Relaxed crystal structures

MgZnTe2 (I-42d), relaxed in r2SCAN+rVV10:
{"group": "I-42d", "cell": {"a": 6.288, "c": 12.422}, "sites": [["Mg", "4a", 0, 0, 0], ["Zn", "4b", 0, 0, 0.5], ["Te", "8d", 0.2686, 0.25, 0.125]]}

BaMgTe2 (I-42d), relaxed in r2SCAN+rVV10:
{"group": "I-42d", "cell": {"a": 8.136, "c": 8.847}, "sites": [["Mg", "4a", 0, 0, 0], ["Ba", "4b", 0, 0, 0.5], ["Te", "8d", 0.1874, 0.25, 0.125]]}

BaMgTe2 (Fdd2), relaxed in r2SCAN+rVV10:
{"group": "Fdd2", "cell": {"a": 12.222, "b": 9.9, "c": 9.88}, "sites": [["Mg", "8a", 0, 0, 0], ["Ba", "8a", 0, 0, 0.5624], ["Te", "16b", 0.2208, 0.0189, 0.086]]}

MgCdTe2 (I-42d), relaxed in r2SCAN+rVV10:
{"group": "I-42d", "cell": {"a": 6.472, "c": 12.976}, "sites": [["Mg", "4a", 0, 0, 0], ["Cd", "4b", 0, 0, 0.5], ["Te", "8d", 0.2441, 0.25, 0.125]]}

Zn2TeSe (I-42d), relaxed in r2SCAN+rVV10:
{"group": "I-42d", "cell": {"a": 5.861, "c": 11.712}, "sites": [["Se", "4a", 0, 0, 0], ["Te", "4b", 0, 0, 0.5], ["Zn", "8d", 0.2259, 0.25, 0.125]]}

BaBeTe2 (I-42d), relaxed in r2SCAN+rVV10:
{"group": "I-42d", "cell": {"a": 7.701, "c": 8.304}, "sites": [["Be", "4a", 0, 0, 0], ["Ba", "4b", 0, 0, 0.5], ["Te", "8d", 0.1497, 0.25, 0.125]]}

Al2CTe (I-42d), relaxed in r2SCAN+rVV10:
{"group": "I-42d", "cell": {"a": 5.443, "c": 10.017}, "sites": [["C", "4a", 0, 0, 0], ["Te", "4b", 0, 0, 0.5], ["Al", "8d", 0.1352, 0.25, 0.125]]}

Zn2TeS (I-42d), relaxed in r2SCAN+rVV10:
{"group": "I-42d", "cell": {"a": 5.723, "c": 11.414}, "sites": [["S", "4a", 0, 0, 0], ["Te", "4b", 0, 0, 0.5], ["Zn", "8d", 0.2092, 0.25, 0.125]]}

NaInTe2 (I-42d), relaxed in r2SCAN+rVV10:
{"group": "I-42d", "cell": {"a": 7.28, "c": 11.22}, "sites": [["In", "4a", 0, 0, 0], ["Na", "4b", 0, 0, 0.5], ["Te", "8d", 0.2173, 0.25, 0.125]]}
